Relaxed point defects in AgCuCdSiTe4 (I-4)

Each is one defect in a periodic cell, named by the atoms that it adds and removes. Nearby atoms may have rearranged, and its site needn't be the most stable one. Unless it was free, the lattice is the bulk crystal's, which may come from another functional.

One Te vacancy (Ag6Cd6Cu6Si6Te23, charge +2), relaxed in r2SCAN:
47
Lattice="3.1317 -9.3952 -6.0525 3.1317 9.3952 -6.0525 9.3952 -3.1317 6.0525" pbc="T T T"
Cd 6.245 -3.153 -9.101
Te 7.972 -1.464 -7.569
Te 4.644 1.378 -7.561
Te 4.635 -4.89 -7.522
Cu 6.01 -0.415 -6.477
Cu 6.161 -6.211 -5.973
Ag 3.187 -3.042 -6.034
Cu 6.205 6.254 -6.028
Ag 9.389 -3.113 -5.876
Te 4.887 -7.915 -4.593
Te 13.907 -4.673 -4.607
Te 11.3 -1.658 -4.61
Te 4.915 4.579 -4.624
Te 7.594 -4.663 -4.537
Te 4.938 -1.521 -4.522
Si 6.257 -9.407 -3.061
Cd 3.14 -6.236 -3.08
Cd 9.409 -6.295 -2.997
Si 12.571 -3.199 -3.029
Si 6.261 -3.109 -3.03
Cd 3.072 0.043 -3.007
Si 6.077 3.345 -2.804
Cd 9.864 -0.417 -2.584
Te 11.043 -10.751 -1.489
Te 7.799 -8.134 -1.476
Te 10.997 -4.455 -1.465
Te 4.703 -4.438 -1.485
Te 1.516 -1.796 -1.482
Te 10.998 1.87 -1.461
Te 7.703 -1.735 -1.413
Te 4.675 1.844 -1.411
Te 7.759 4.547 -1.431
Ag 6.62 -5.993 -0.424
Cu 9.469 -9.404 -0.015
Cu 9.346 -3.109 0
Ag 12.466 -0.008 -0.036
Ag 6.196 0.07 0.048
Cu 9.333 3.166 0.023
Te 10.764 -7.748 1.419
Te 4.452 -1.521 1.441
Te 8.03 -4.731 1.515
Te 10.723 -1.508 1.467
Te 8.044 1.513 1.469
Si 9.424 -6.27 2.99
Cd 6.248 -3.069 3.01
Si 9.395 0.012 3.02
Ag 9.399 -3.153 6.012

One Te vacancy (Ag6Cd6Cu6Si6Te23, charge -2), relaxed in r2SCAN:
47
Lattice="3.1317 -9.3952 -6.0525 3.1317 9.3952 -6.0525 9.3952 -3.1317 6.0525" pbc="T T T"
Cd 6.297 -3.254 -9.136
Si 9.444 -0.087 -9.055
Cd 6.232 3.077 -8.994
Te 8.008 -1.558 -7.561
Te 4.645 -4.929 -7.458
Te 4.648 1.283 -7.441
Cu 6.36 -0.183 -6.29
Cu 6.24 -6.273 -5.952
Ag 3.218 -3.039 -5.951
Cu 6.261 6.203 -5.968
Ag 3.195 9.309 -6.006
Cu 12.601 -0.128 -5.901
Ag 9.52 -3.054 -5.735
Cd 7.567 1.619 -4.893
Te 4.923 -7.935 -4.482
Te 7.602 -4.654 -4.5
Te 13.907 -4.706 -4.533
Te 5.059 -1.532 -4.514
Te 4.962 4.526 -4.529
Te 11.18 -1.483 -4.275
Cd 9.455 -6.291 -3.028
Si 12.535 -3.148 -3.03
Si 12.52 3.084 -2.951
Si 6.325 -3.105 -2.905
Cd 3.21 0.06 -2.95
Si 6.438 3.029 -2.922
Cd 9.389 6.188 -2.93
Te 7.918 -1.703 -1.606
Te 10.919 1.703 -1.639
Te 7.926 -8.201 -1.488
Te 1.598 -1.813 -1.475
Te 11.063 -10.806 -1.413
Te 4.759 -4.519 -1.423
Te 11.029 -4.496 -1.438
Te 4.759 1.813 -1.339
Te 7.766 4.558 -1.282
Ag 6.419 -6.348 -0.198
Cu 9.314 -3.129 0.004
Ag 6.337 -0.083 -0.047
Ag 12.459 0.073 -0.034
Cu 9.47 3.094 -0.039
Te 10.803 -7.756 1.507
Te 8.03 -4.804 1.501
Te 4.539 -1.559 1.486
Te 10.756 -1.549 1.503
Te 8.11 1.467 1.474
Si 9.42 -0.041 3.071

One Te vacancy (Ag6Cd6Cu6Si6Te23, charge +1, atomic moments summing to 0.6 μB), relaxed in r2SCAN:
47
Lattice="3.1317 -9.3952 -6.0525 3.1317 9.3952 -6.0525 9.3952 -3.1317 6.0525" pbc="T T T"
Cd 6.289 -3.183 -9.111
Te 4.616 -4.884 -7.518
Te 7.958 -1.43 -7.547
Te 4.609 1.391 -7.532
Cu 6.006 -0.374 -6.441
Cu 6.188 -6.214 -6.015
Ag 3.166 -3.037 -6.029
Cu 6.197 6.251 -6.018
Ag 9.391 -3.137 -5.914
Te 4.891 -7.893 -4.593
Te 13.908 -4.674 -4.575
Te 11.271 -1.655 -4.601
Te 4.937 4.586 -4.584
Te 7.583 -4.652 -4.547
Te 4.919 -1.519 -4.51
Si 6.247 -9.404 -3.062
Cd 3.13 -6.249 -3.06
Si 6.334 3.05 -3.06
Cd 9.404 -6.289 -3.025
Si 12.565 -3.188 -3.024
Si 6.257 -3.106 -3.027
Cd 9.326 6.267 -2.984
Cd 3.109 0.095 -2.941
Cd 9.835 -0.379 -2.596
Te 11.029 -10.76 -1.496
Te 7.8 -8.125 -1.483
Te 10.981 -4.451 -1.47
Te 4.699 -4.434 -1.476
Te 1.52 -1.786 -1.484
Te 10.997 1.879 -1.457
Te 7.697 -1.729 -1.406
Te 4.713 1.88 -1.443
Te 7.716 4.511 -1.448
Ag 6.61 -5.997 -0.408
Cu 9.46 -9.413 -0.01
Cu 9.349 -3.094 0.006
Ag 12.48 0.046 0.012
Ag 6.159 0.086 0.025
Cu 9.327 3.196 0.014
Te 10.755 -7.753 1.434
Te 8.027 -4.717 1.519
Te 4.452 -1.522 1.458
Te 10.729 -1.501 1.482
Te 8.041 1.513 1.45
Si 9.418 -6.257 2.996
Si 9.382 0.017 3.019
Ag 9.394 -3.151 6.025

One Te vacancy (Ag6Cd6Cu6Si6Te23, charge -1, atomic moments summing to 0.6 μB), relaxed in r2SCAN:
47
Lattice="3.1317 -9.3952 -6.0525 3.1317 9.3952 -6.0525 9.3952 -3.1317 6.0525" pbc="T T T"
Cd 6.276 -3.198 -9.079
Si 9.455 -0.063 -9.059
Cd 6.247 3.094 -9.04
Te 4.659 -4.944 -7.46
Te 8.041 -1.52 -7.515
Te 4.658 1.307 -7.458
Cu 6.294 -0.232 -6.272
Cu 6.27 -6.288 -5.979
Ag 3.219 -3.067 -5.966
Cu 6.279 6.218 -5.988
Ag 3.183 9.314 -6.012
Cu 12.594 -0.129 -5.891
Ag 9.555 -3.103 -5.752
Cd 7.564 1.586 -4.83
Te 4.942 -7.937 -4.516
Te 7.623 -4.675 -4.512
Te 13.901 -4.704 -4.541
Te 5.037 -1.565 -4.491
Te 4.93 4.585 -4.545
Te 11.169 -1.499 -4.282
Cd 9.463 -6.299 -3.002
Si 12.535 -3.156 -3.019
Cd 3.173 0.044 -2.967
Si 6.346 3.106 -2.969
Si 6.357 -3.122 -2.906
Si 12.523 3.08 -2.938
Cd 9.402 6.216 -2.937
Te 7.932 -1.704 -1.612
Te 10.924 1.688 -1.633
Te 1.589 -1.807 -1.464
Te 11.057 -10.794 -1.403
Te 7.901 -8.187 -1.44
Te 4.761 -4.527 -1.426
Te 11.039 -4.495 -1.419
Te 4.793 1.793 -1.4
Te 7.77 4.503 -1.348
Ag 6.431 -6.303 -0.16
Cu 9.317 -3.131 0
Ag 6.352 -0.09 -0.049
Ag 12.458 0.059 -0.017
Cu 9.471 3.078 -0.037
Te 10.792 -7.751 1.504
Te 8.042 -4.792 1.523
Te 10.747 -1.551 1.502
Te 4.545 -1.546 1.484
Te 8.101 1.469 1.484
Si 9.417 -0.04 3.07

One Cd vacancy (Ag6Cd5Cu6Si6Te24, charge -2), relaxed in r2SCAN:
47
Lattice="3.1317 -9.3952 -6.0525 3.1317 9.3952 -6.0525 9.3952 -3.1317 6.0525" pbc="T T T"
Cd 6.269 -3.144 -9.092
Te 4.733 1.406 -7.715
Te 7.893 -1.35 -7.554
Te 4.636 -4.905 -7.497
Cu 6.204 0.037 -6.14
Ag 3.199 3.058 -6.15
Ag 3.198 -9.343 -5.955
Cu 6.21 -6.303 -5.992
Ag 9.383 -3.119 -6.039
Ag 3.07 -3.187 -5.921
Te 7.601 -4.634 -4.565
Te 13.853 -4.65 -4.569
Te 4.953 -1.6 -4.598
Te 11.206 -1.646 -4.579
Te 7.608 1.627 -4.629
Te 4.933 4.643 -4.622
Te 4.87 -7.798 -4.413
Si 6.256 -9.387 -3.098
Cd 9.434 0.033 -3.071
Si 6.265 3.122 -3.055
Cd 9.35 -6.274 -2.987
Si 6.238 -3.136 -2.981
Si 12.539 -3.137 -2.956
Cd 3.143 -0.024 -3.023
Te 4.653 -4.546 -1.688
Te 7.755 -8.078 -1.452
Te 1.481 -1.764 -1.465
Te 7.817 -1.746 -1.503
Te 4.736 1.811 -1.464
Te 11.026 1.804 -1.48
Te 7.764 4.474 -1.471
Te 11.017 -10.722 -1.426
Te 11.004 -4.523 -1.438
Ag 6.204 -6.171 -0.113
Cu 3.198 -3.165 -0.105
Cu 9.391 -3.123 0.005
Ag 6.259 -0.007 -0.01
Cu 9.388 3.12 0
Cu 9.418 -9.313 0.066
Te 8.008 -4.743 1.457
Te 4.491 -1.56 1.452
Te 10.761 -1.493 1.471
Te 8.04 1.505 1.497
Te 10.798 -7.868 1.668
Si 9.413 -6.273 2.964
Cd 6.283 -3.116 3.035
Si 9.399 -0.009 3.049

One Si vacancy (Ag6Cd6Cu6Si5Te24, charge -4), relaxed in r2SCAN:
47
Lattice="3.1317 -9.3952 -6.0525 3.1317 9.3952 -6.0525 9.3952 -3.1317 6.0525" pbc="T T T"
Ag 6.248 0.006 -12.077
Cd 6.424 -3.212 -9.277
Si 9.405 -0.039 -9.07
Cd 6.253 3.112 -8.93
Te 4.675 -4.909 -7.553
Te 7.91 -1.393 -7.539
Te 4.627 1.317 -7.401
Cu 6.269 -6.37 -6.074
Ag 9.536 -3.216 -6.143
Ag 3.159 -3.136 -6.062
Cu 6.387 -0.007 -6.021
Ag 9.312 3.007 -5.97
Ag 3.17 3.293 -6.002
Cu 6.105 6.279 -6.048
Te 7.588 -4.638 -4.637
Te 4.928 -1.617 -4.563
Te 11.204 -1.637 -4.56
Te 4.881 -7.871 -4.499
Te 13.888 -4.659 -4.521
Te 7.509 1.637 -4.496
Te 5.029 4.586 -4.539
Cd 9.305 0.066 -3.226
Cd 9.411 -6.264 -3.142
Si 6.256 -3.157 -3.021
Si 12.567 -3.119 -3
Si 12.49 3.142 -3.034
Cd 3.223 0.128 -2.889
Cd 9.281 6.161 -2.833
Te 7.719 4.345 -1.569
Te 11.016 -10.731 -1.498
Te 7.804 -8.02 -1.508
Te 10.991 -4.474 -1.486
Te 7.757 -1.763 -1.486
Te 1.487 -1.722 -1.549
Te 10.974 1.792 -1.526
Te 4.782 1.884 -1.538
Te 4.743 -4.445 -1.398
Ag 6.127 0.061 -0.06
Cu 9.4 -9.381 0.008
Cu 9.355 -3.11 0.002
Cu 9.379 3.239 -0.047
Te 8.074 1.5 1.394
Te 10.769 -7.787 1.514
Te 8.02 -4.757 1.456
Te 4.466 -1.543 1.485
Te 10.749 -1.486 1.451
Si 9.409 0.022 3.004

One Si vacancy (Ag6Cd6Cu6Si5Te24, charge -3, atomic moments summing to 0.7 μB), relaxed in r2SCAN:
47
Lattice="3.1317 -9.3952 -6.0525 3.1317 9.3952 -6.0525 9.3952 -3.1317 6.0525" pbc="T T T"
Ag 6.25 0.006 -12.08
Cd 6.414 -3.224 -9.218
Si 9.4 -0.027 -9.062
Cd 6.251 3.119 -8.943
Te 4.684 -4.925 -7.538
Te 7.922 -1.4 -7.513
Te 4.627 1.307 -7.421
Cu 6.291 -6.394 -6.08
Ag 9.555 -3.236 -6.143
Ag 3.155 -3.141 -6.065
Cu 6.383 -0.007 -6.019
Cu 12.531 0.004 -6.041
Ag 9.322 3.026 -5.986
Ag 3.145 3.259 -6.013
Cu 6.149 6.271 -6.033
Te 7.593 -4.641 -4.645
Te 4.92 -1.613 -4.566
Te 11.186 -1.632 -4.555
Te 5.008 4.579 -4.575
Te 4.881 -7.87 -4.502
Te 13.896 -4.66 -4.519
Te 7.508 1.658 -4.525
Cd 9.288 0.074 -3.187
Cd 9.403 -6.268 -3.136
Si 6.264 -3.148 -3.038
Si 12.548 -3.128 -3
Si 12.494 3.142 -3.028
Cd 3.219 0.114 -2.877
Cd 9.305 6.184 -2.847
Te 4.798 1.908 -1.592
Te 7.735 4.35 -1.611
Te 11.024 -10.724 -1.488
Te 7.803 -8.022 -1.493
Te 10.98 -4.481 -1.483
Te 7.745 -1.751 -1.48
Te 1.496 -1.745 -1.516
Te 10.961 1.799 -1.506
Te 4.762 -4.442 -1.419
Ag 6.104 0.078 -0.077
Cu 9.35 -3.105 0
Cu 9.373 3.251 -0.042
Te 8.065 1.502 1.386
Te 10.761 -7.786 1.515
Te 8.023 -4.751 1.464
Te 4.472 -1.527 1.495
Te 10.745 -1.5 1.466
Si 9.405 0.025 3.002

One interstitial Te atom (Ag6Cd6Cu6Si6Te25, charge -2), loosely relaxed in r2SCAN:
49
Lattice="3.1317 -9.3952 -6.0525 3.1317 9.3952 -6.0525 9.3952 -3.1317 6.0525" pbc="T T T"
Cd 6.239 -3.272 -9.228
Si 9.308 -0.21 -9.056
Te 4.762 -5.125 -7.707
Te 4.933 1.514 -7.7
Te 7.776 -1.577 -7.569
Cu 6.366 -6.479 -6.168
Ag 3.439 -3.28 -6.238
Cu 6.381 0.056 -6.142
Ag 9.442 -3.255 -6.049
Cu 11.706 -6.114 -5.191
Te 4.955 -8.08 -4.697
Te 13.813 -4.757 -4.673
Te 11.302 -1.686 -4.655
Te 4.992 -1.58 -4.701
Te 7.757 1.658 -4.657
Te 5.006 4.555 -4.664
Te 7.581 -4.769 -4.643
Cd 3.316 -6.206 -3.297
Te 10.411 -7.025 -3.195
Si 6.359 -3.112 -3.241
Si 12.762 -3.051 -3.062
Cd 9.565 -0.006 -3.099
Si 6.335 3.066 -3.059
Cd 3.291 -0.082 -3.027
Cd 9.422 6.172 -3.016
Cd 8.733 -5.23 -1.885
Te 11.108 -10.792 -1.663
Te 4.812 -4.429 -1.669
Te 1.61 -1.871 -1.574
Te 7.826 -1.796 -1.606
Te 11.211 1.828 -1.632
Te 4.974 1.619 -1.468
Te 7.865 4.355 -1.465
Te 7.511 -8.35 -1.322
Te 11.583 -4.161 -1.197
Cu 9.493 -9.519 -0.165
Ag 6.376 -6.12 -0.187
Cu 3.218 -3.182 -0.071
Cu 9.493 -3.124 -0.142
Ag 12.575 -0.101 -0.116
Ag 12.489 6.12 -0.146
Te 8.717 0.745 0.363
Ag 5.958 0.757 1.073
Te 10.875 -7.798 1.169
Te 8.186 -4.746 1.407
Te 10.949 -1.677 1.515
Te 4.54 -1.564 1.452
Si 9.372 0.048 2.712
Si 9.599 -6.371 2.833

One interstitial Te atom (Ag6Cd6Cu6Si6Te25, charge -1, atomic moments summing to 0.6 μB), loosely relaxed in r2SCAN:
49
Lattice="3.1317 -9.3952 -6.0525 3.1317 9.3952 -6.0525 9.3952 -3.1317 6.0525" pbc="T T T"
Cd 6.288 -3.25 -9.22
Si 9.344 -0.156 -9.066
Te 4.776 -5.092 -7.683
Te 4.841 1.452 -7.655
Te 7.814 -1.519 -7.576
Ag 3.382 -3.239 -6.224
Cu 6.352 -6.445 -6.138
Ag 9.462 -3.212 -6.076
Cu 6.369 0.05 -6.14
Te 4.961 -8.037 -4.668
Te 7.564 -4.689 -4.668
Te 13.873 -4.723 -4.66
Te 4.98 -1.582 -4.72
Te 5.016 4.566 -4.667
Te 11.292 -1.669 -4.65
Te 7.739 1.637 -4.647
Te 10.501 -6.969 -3.364
Cd 3.278 -6.248 -3.21
Si 6.326 -3.082 -3.22
Si 12.708 -3.084 -3.076
Cd 9.547 -0.012 -3.068
Si 6.339 3.072 -3.066
Cd 3.345 -0.153 -2.959
Cd 9.468 6.168 -3.035
Cd 8.507 -5.422 -2.019
Te 11.116 -10.763 -1.654
Te 4.794 -4.416 -1.638
Te 7.754 -1.747 -1.574
Te 11.181 1.855 -1.619
Te 1.586 -1.858 -1.542
Te 4.95 1.66 -1.468
Te 7.862 4.383 -1.484
Te 11.348 -4.321 -1.375
Te 7.561 -8.299 -1.301
Cu 9.433 -3.139 -0.198
Cu 9.503 -9.487 -0.116
Ag 6.322 -6.121 -0.127
Ag 12.559 -0.048 -0.115
Cu 3.214 -3.142 -0.043
Te 8.786 0.707 0.556
Cu 8.699 3.311 0.732
Ag 6.012 0.735 0.955
Te 10.897 -7.803 1.229
Te 8.195 -4.759 1.396
Te 11.055 -1.815 1.443
Te 4.56 -1.544 1.47
Si 9.606 -0.174 2.765
Si 9.589 -6.367 2.851
Ag 9.377 -3.216 5.917

One interstitial Ag atom (Ag7Cd6Cu6Si6Te24, charge +1), loosely relaxed in r2SCAN:
49
Lattice="3.1317 -9.3952 -6.0525 3.1317 9.3952 -6.0525 9.3952 -3.1317 6.0525" pbc="T T T"
Cd 6.426 -2.967 -9.041
Te 4.626 -4.918 -7.563
Te 4.691 1.33 -7.548
Te 7.962 -1.278 -7.447
Cu 6.233 -6.261 -6.082
Ag 3.139 -3.142 -6.064
Ag 3.18 3.064 -6.101
Ag 9.414 -3.162 -6.023
Cu 6.265 0.017 -6.022
Cu 12.492 0.018 -6.043
Te 4.924 -7.882 -4.582
Te 7.578 -4.646 -4.605
Te 13.882 -4.613 -4.586
Te 4.922 -1.631 -4.603
Te 11.178 -1.621 -4.575
Te 7.618 1.637 -4.578
Te 4.945 4.649 -4.581
Cd 9.355 -0.038 -3.054
Si 6.298 -9.369 -3.034
Cd 3.155 -6.24 -3.041
Cd 9.356 -6.197 -3.007
Si 6.254 -3.139 -3.041
Si 12.516 -3.12 -3.019
Cd 3.175 -0.014 -3.039
Si 6.272 3.111 -3.01
Cd 9.395 6.24 -3.019
Te 7.79 -8.017 -1.471
Te 4.756 -4.473 -1.472
Te 11.029 -4.477 -1.47
Te 1.527 -1.77 -1.487
Te 7.758 -1.79 -1.482
Te 4.735 1.792 -1.474
Te 11.024 1.776 -1.55
Te 7.778 4.464 -1.453
Te 10.963 -10.776 -1.411
Ag 6.268 -6.25 -0.001
Cu 9.367 -3.156 -0.045
Cu 3.127 -3.121 -0.033
Ag 0.041 0.003 -0.013
Ag 6.202 -0.043 -0.042
Cu 9.385 3.098 0.004
Te 10.752 -7.783 1.454
Te 8.053 -4.751 1.467
Te 10.694 -1.557 1.478
Te 4.465 -1.539 1.489
Te 7.953 1.468 1.492
Ag 10.976 1.575 1.515
Si 9.438 -6.245 2.99
Si 9.316 -0.062 3.06

One interstitial Cd atom (Ag6Cd7Cu6Si6Te24, charge +2), relaxed in r2SCAN:
49
Lattice="3.1317 -9.3952 -6.0525 3.1317 9.3952 -6.0525 9.3952 -3.1317 6.0525" pbc="T T T"
Cd 6.564 -2.803 -9.064
Te 4.609 -4.948 -7.609
Te 4.7 1.322 -7.548
Te 8.03 -1.215 -7.38
Cu 6.222 -6.266 -6.102
Ag 3.183 3.056 -6.12
Ag 9.415 -3.189 -5.999
Cu 6.258 0.026 -6.001
Cu 12.471 0.02 -6.033
Te 4.916 -7.871 -4.576
Te 7.549 -4.644 -4.616
Te 13.896 -4.606 -4.58
Te 4.912 -1.641 -4.621
Te 11.174 -1.629 -4.57
Te 7.605 1.659 -4.579
Te 4.949 4.678 -4.582
Cd 9.295 -0.083 -3.086
Cd 3.185 -0.027 -3.055
Si 6.321 -9.333 -3.029
Cd 3.154 -6.223 -3.038
Cd 9.342 -6.165 -3.025
Si 6.234 -3.141 -3.043
Si 12.492 -3.117 -2.993
Si 6.256 3.091 -2.986
Cd 9.365 6.2 -3.024
Te 11.018 1.742 -1.606
Te 7.815 -7.988 -1.474
Te 4.756 -4.481 -1.463
Te 11.018 -4.486 -1.461
Te 1.528 -1.763 -1.492
Te 7.735 -1.799 -1.477
Te 4.72 1.772 -1.471
Te 10.908 -10.827 -1.379
Te 7.769 4.437 -1.426
Cu 3.142 -3.097 -0.054
Cu 9.362 -3.148 -0.051
Ag 6.28 -6.25 0
Ag 12.54 -6.292 -0.039
Ag 6.193 -0.051 -0.031
Ag 0.064 0.006 -0.017
Cu 9.417 3.061 -0.003
Te 10.752 -7.786 1.443
Te 8.057 -4.744 1.466
Te 10.672 -1.554 1.486
Te 4.461 -1.54 1.506
Te 7.958 1.444 1.506
Cd 11.077 1.62 1.505
Si 9.456 -6.233 2.973
Si 9.244 -0.132 3.109

One interstitial Cd atom (Ag6Cd7Cu6Si6Te24, charge +1, atomic moments summing to 0.6 μB), relaxed in r2SCAN:
49
Lattice="3.1317 -9.3952 -6.0525 3.1317 9.3952 -6.0525 9.3952 -3.1317 6.0525" pbc="T T T"
Cd 6.533 -2.842 -9.09
Te 4.594 -4.952 -7.544
Te 4.712 1.334 -7.542
Te 8.01 -1.251 -7.404
Cu 6.234 -6.28 -6.101
Ag 3.182 3.049 -6.127
Cu 6.231 6.251 -6.086
Ag 9.427 -3.185 -5.996
Cu 6.272 0.012 -6.003
Cu 12.485 0.031 -6.045
Ag 3.159 9.354 -6.038
Te 4.925 -7.894 -4.593
Te 7.556 -4.649 -4.614
Te 4.911 -1.628 -4.604
Te 11.141 -1.571 -4.573
Te 7.633 1.639 -4.584
Te 13.849 -4.595 -4.519
Te 4.969 4.618 -4.542
Cd 3.153 -6.238 -3.066
Cd 9.298 -0.058 -3.081
Si 6.312 -9.36 -3.033
Cd 9.363 -6.17 -3.022
Si 6.238 -3.141 -3.042
Si 12.482 -3.044 -3.016
Cd 3.165 -0.023 -3.027
Si 6.323 3.093 -2.997
Cd 9.361 6.205 -3.032
Te 11.015 1.743 -1.616
Te 7.808 -7.995 -1.489
Te 4.742 -4.481 -1.48
Te 11.017 -4.441 -1.48
Te 1.507 -1.789 -1.498
Te 7.734 -1.791 -1.477
Te 4.747 1.784 -1.487
Te 10.915 -10.837 -1.383
Te 7.801 4.437 -1.41
Ag 12.538 -6.244 -0.056
Cu 9.364 -3.131 -0.055
Ag 6.275 -6.247 -0.014
Ag 6.193 -0.04 -0.028
Cu 9.423 3.061 0.027
Te 10.768 -7.768 1.418
Te 8.05 -4.735 1.445
Te 4.448 -1.555 1.483
Te 10.671 -1.554 1.499
Te 7.956 1.448 1.518
Cd 11.127 1.651 1.516
Si 9.424 -6.255 2.951
Si 9.261 -0.113 3.121

One interstitial Si atom (Ag6Cd6Cu6Si7Te24, charge +2), loosely relaxed in r2SCAN:
49
Lattice="3.1317 -9.3952 -6.0525 3.1317 9.3952 -6.0525 9.3952 -3.1317 6.0525" pbc="T T T"
Cd 6.361 -3.041 -9.022
Te 4.61 -4.873 -7.485
Te 7.902 -1.281 -7.474
Te 4.616 1.385 -7.495
Cu 6.214 -6.232 -6.039
Ag 3.121 -3.125 -5.979
Ag 9.376 -3.123 -6.029
Cu 6.235 0.038 -6.04
Cu 12.486 0.032 -6.042
Cu 6.272 6.265 -6.033
Te 4.894 -7.867 -4.571
Te 7.56 -4.606 -4.584
Te 4.913 -1.596 -4.571
Te 11.158 -1.606 -4.58
Te 7.606 1.646 -4.595
Te 13.849 -4.563 -4.536
Te 4.963 4.625 -4.541
Cd 9.237 -0.128 -3.129
Si 6.261 -9.366 -3.032
Cd 3.136 -6.243 -3.008
Cd 9.305 -6.132 -2.956
Si 6.219 -3.128 -3.01
Si 12.443 -3.074 -2.962
Cd 3.204 0.008 -2.972
Si 6.296 3.098 -2.983
Cd 9.376 6.288 -3.003
Te 10.983 1.749 -1.641
Te 7.777 -8.029 -1.48
Te 10.974 -10.741 -1.402
Te 4.739 -4.478 -1.448
Te 11.002 -4.46 -1.405
Te 1.542 -1.763 -1.432
Te 7.726 -1.791 -1.442
Te 4.74 1.834 -1.423
Te 7.783 4.484 -1.426
Ag 6.282 -6.251 -0.012
Cu 9.34 -3.127 0.002
Ag 0.024 0.008 -0.006
Ag 6.22 0.001 -0.023
Ag 12.468 0.002 0.024
Cu 9.429 3.096 -0.005
Si 10.945 1.746 1.238
Te 10.721 -7.777 1.486
Te 8.028 -4.731 1.494
Te 4.467 -1.503 1.498
Te 10.678 -1.549 1.53
Te 7.985 1.497 1.546
Si 9.473 -6.177 2.994
Si 9.363 -0.019 3.116

One interstitial Si atom (Ag6Cd6Cu6Si7Te24, charge +1, atomic moments summing to 0.5 μB), relaxed in r2SCAN:
49
Lattice="3.1317 -9.3952 -6.0525 3.1317 9.3952 -6.0525 9.3952 -3.1317 6.0525" pbc="T T T"
Cd 6.335 -3.066 -9.036
Te 7.884 -1.307 -7.483
Te 4.613 1.398 -7.495
Te 4.625 -4.83 -7.421
Ag 9.432 -3.127 -6.058
Cu 6.242 -6.227 -6.025
Ag 3.09 -3.066 -5.973
Cu 6.232 0.036 -6.044
Cu 6.248 6.245 -6.03
Te 4.901 -7.887 -4.596
Te 7.567 -4.565 -4.593
Te 11.175 -1.557 -4.608
Te 7.632 1.61 -4.575
Te 13.832 -4.533 -4.527
Te 4.905 -1.576 -4.547
Te 4.998 4.588 -4.512
Cd 9.277 -0.131 -3.093
Si 6.247 -9.379 -3.026
Cd 3.131 -6.263 -3.038
Cd 9.251 -6.146 -2.972
Si 6.213 -3.118 -3.005
Si 12.444 -3.042 -2.995
Si 6.34 3.08 -2.974
Cd 3.165 -0.026 -2.939
Te 10.983 1.732 -1.575
Te 11.083 -10.63 -1.539
Te 7.743 -8.031 -1.465
Te 4.722 -4.485 -1.462
Te 10.989 -4.458 -1.462
Te 1.497 -1.784 -1.402
Te 7.717 -1.791 -1.42
Te 4.735 1.829 -1.441
Te 7.838 4.462 -1.423
Ag 12.479 -12.468 -0.054
Cu 9.411 -9.38 -0.076
Ag 6.26 -6.239 0.009
Cu 9.343 -3.164 -0.011
Ag 6.146 -0.032 -0.014
Ag 12.473 -0.022 0.094
Cu 9.409 3.041 0.106
Si 10.966 1.685 1.359
Te 10.714 -7.78 1.467
Te 8.029 -4.749 1.509
Te 10.716 -1.636 1.513
Te 4.446 -1.549 1.529
Te 7.825 1.56 1.506
Si 9.507 0.179 2.91
Si 9.447 -6.222 3.016
Cd 6.306 -3.072 3.105

Te in place of one Ag atom (Ag5Cd6Cu6Si6Te25, charge +3), loosely relaxed in r2SCAN:
48
Lattice="3.1317 -9.3952 -6.0525 3.1317 9.3952 -6.0525 9.3952 -3.1317 6.0525" pbc="T T T"
Si 9.444 -0.069 -9.051
Cd 6.397 -3.228 -9.023
Cd 6.157 3.177 -9.014
Te 4.635 -4.886 -7.494
Te 7.866 -1.325 -7.526
Te 4.646 1.318 -7.525
Cu 6.311 -6.225 -6.128
Ag 9.341 -3.15 -6.065
Cu 6.254 -0.001 -6.043
Cu 12.424 0.052 -5.971
Ag 9.384 3.149 -5.991
Cu 6.354 6.204 -5.968
Te 7.593 -4.664 -4.558
Te 4.921 -1.637 -4.605
Te 11.127 -1.641 -4.595
Te 7.61 1.601 -4.589
Te 4.93 4.59 -4.612
Te 5.035 -7.749 -4.529
Te 13.751 -4.824 -4.483
Cd 3.246 0.103 -3.117
Cd 9.33 6.172 -3.091
Cd 9.398 -6.226 -2.994
Si 6.25 -3.127 -3.027
Si 12.472 -3.091 -3.007
Cd 9.358 -0.006 -3.025
Si 6.288 3.112 -3.049
Si 12.472 3.083 -3.038
Te 10.815 -10.541 -1.598
Te 7.744 -8.012 -1.477
Te 4.752 -4.507 -1.48
Te 11.008 -4.457 -1.453
Te 1.717 -1.921 -1.528
Te 7.76 -1.792 -1.473
Te 11.017 1.748 -1.459
Te 4.797 1.79 -1.472
Te 7.74 4.49 -1.474
Cu 9.35 3.099 -0.083
Ag 12.51 -6.236 0.004
Cu 9.361 -3.121 -0.017
Ag 6.326 0.033 -0.017
Ag 12.525 -0.045 0
Te 4.526 -1.481 1.44
Te 10.735 -7.759 1.457
Te 8.075 -4.746 1.479
Te 10.721 -1.532 1.469
Te 8.053 1.555 1.491
Si 9.461 0.052 2.988
Te 9.407 -3.149 5.995
